Relaxed structures: NiCdF6

One point defect at a time was put into NiCdF6: Ni vacancy; Cd-on-Ni antisite; Ni interstitial. The perfect cell has 32 atoms. Its lattice was held, and the atoms relaxed.

NiCdF6 (R-3), relaxed in LDA (SIESTA):
{"group": "R-3", "cell": {"a": 4.762, "c": 13.493}, "sites": [["Cd", "3a", 0, 0, 0], ["F", "18f", 0.0075, 0.6157, 0.0907], ["Ni", "3b", 0, 0, 0.5]]}

A neutral Ni vacancy in NiCdF6 (R-3), 32-atom cell, spin-polarized, relaxed in r2SCAN (VASP):
31
Lattice="-4.9484 -2.857 4.608 0 -5.7139 -4.608 4.9484 -2.857 4.608" pbc="T T T"
F -0.962 -7.055 -1.375
F 1.61 -5.968 -1.329
F -0.645 -4.121 -1.281
Cd -4.88 -8.527 0.011
Cd 0.034 -8.273 0.201
F -1.302 -5.696 0.959
F 0.531 -5.02 1.033
F 3.131 -8.676 1.224
F -1.692 -2.623 1.197
F 1.014 -1.586 1.217
F -1.865 -8.735 1.276
F -4.075 -6.869 1.28
F 1.263 -6.793 1.27
F 3.569 -5.752 1.294
Ni -4.892 -5.677 2.33
Ni 2.432 -1.487 2.289
F 1.712 -8.785 3.321
F -0.566 -7.229 3.349
F 1.746 -2.772 3.31
F -3.066 -2.71 3.317
F -1.091 -9.94 3.36
F -3.45 -5.619 3.376
F 4.18 -4.491 3.375
F -0.743 -4.327 3.568
F 0.613 -5.735 3.691
Cd 2.361 -6.993 4.448
Cd -2.446 -7.199 4.552
F -1.707 -5.586 5.91
F 1.021 -4.304 5.885
F 0.726 -7.219 5.953
Ni 2.501 -4.268 6.871

A neutral Ni vacancy in NiCdF6 (R-3), 32-atom cell, spin-polarized, relaxed in PBEsol (VASP):
31
Lattice="-4.9776 -2.8738 4.5914 0 -5.7477 -4.5914 4.9776 -2.8738 4.5914" pbc="T T T"
F -0.984 -7.073 -1.333
F 1.645 -5.978 -1.344
F -0.692 -4.135 -1.258
Cd -4.934 -8.564 -0.001
Cd 0.047 -8.365 0.158
F -1.281 -5.666 1.004
F 0.584 -5.106 0.996
F -1.857 -8.765 1.25
F 3.151 -8.734 1.217
F 1.257 -6.901 1.218
F -1.704 -2.641 1.227
F 1.026 -1.551 1.188
F -4.164 -6.898 1.265
F 3.531 -5.764 1.318
Ni 2.512 -10.029 2.272
Ni -4.966 -5.707 2.336
Ni 2.456 -1.471 2.253
F -1.089 -9.995 3.324
F 1.713 -8.811 3.307
F -0.584 -7.298 3.327
F 1.765 -2.764 3.262
F -3.101 -2.699 3.331
F -3.503 -5.671 3.366
F 4.187 -4.513 3.394
F -0.6 -4.377 3.573
F 0.658 -5.857 3.676
Cd -2.434 -7.229 4.505
Cd 2.393 -7.093 4.53
F -1.729 -5.598 5.846
F 0.684 -7.258 5.945
F 1.043 -4.337 5.86

A neutral Cd-on-Ni antisite in NiCdF6 (R-3), 32-atom cell, spin-polarized, relaxed in r2SCAN (VASP):
{"group": "R-3", "cell": {"a": 9.897, "c": 13.824}, "sites": [["Cd", "3a", 0, 0, 0], ["Cd", "3b", 0, 0, 0.5], ["Cd", "9e", 0, 0.5, 0], ["F", "18f", 0.0085, 0.6536, 0.5714], ["F", "18f", 0.0196, 0.1971, 0.9123], ["F", "18f", 0.0244, 0.8473, 0.762], ["F", "18f", 0.0298, 0.1805, 0.5878], ["Ni", "9d", 0, 0.5, 0.5]]}

A neutral Cd-on-Ni antisite in NiCdF6 (R-3), 32-atom cell, spin-polarized, relaxed in PBEsol (VASP):
{"group": "R-3", "cell": {"a": 9.955, "c": 13.774}, "sites": [["Cd", "3a", 0, 0, 0], ["Cd", "3b", 0, 0, 0.5], ["Cd", "9e", 0, 0.5, 0], ["F", "18f", 0.009, 0.6536, 0.5715], ["F", "18f", 0.0199, 0.1958, 0.9121], ["F", "18f", 0.0244, 0.1792, 0.5887], ["F", "18f", 0.0258, 0.8471, 0.7609], ["Ni", "9d", 0, 0.5, 0.5]]}

A neutral Ni interstitial in NiCdF6 (R-3), 32-atom cell, spin-polarized, relaxed in r2SCAN (VASP):
33
Lattice="-4.9484 -2.857 4.608 0 -5.7139 -4.608 4.9484 -2.857 4.608" pbc="T T T"
Ni 2.319 -6.926 -2.3
F -1.033 -7.282 -1.282
F 1.517 -5.753 -1.245
F -0.713 -4.134 -1.213
Cd 4.752 -8.349 -0.065
Cd -0.05 -8.543 0.504
F 2.959 -8.859 1.247
F -1.279 -5.778 1.245
F 0.819 -4.269 1.208
F -1.73 -2.858 1.208
F 0.766 -1.355 1.209
F -2.047 -8.419 1.259
F -4.198 -6.875 1.327
F 1.052 -6.874 1.258
F 3.462 -5.78 1.327
Ni -0.048 -2.828 2.163
Ni 0.162 -5.687 2.306
Ni 4.895 -5.682 2.377
F -0.65 -4.31 3.326
F 1.532 -2.605 3.328
F -1.143 -9.666 3.369
F 1.471 -8.926 3.369
F -0.479 -7.033 3.367
F -3.537 -5.6 3.395
F 1.578 -5.578 3.363
F 4.093 -4.456 3.395
F -3.245 -2.864 3.363
Cd 2.33 -7.336 4.543
Cd -2.284 -7.078 4.541
F 0.579 -7.248 5.935
F -1.828 -5.272 5.856
F 0.845 -4.618 5.867
Ni 2.318 -4.44 6.915
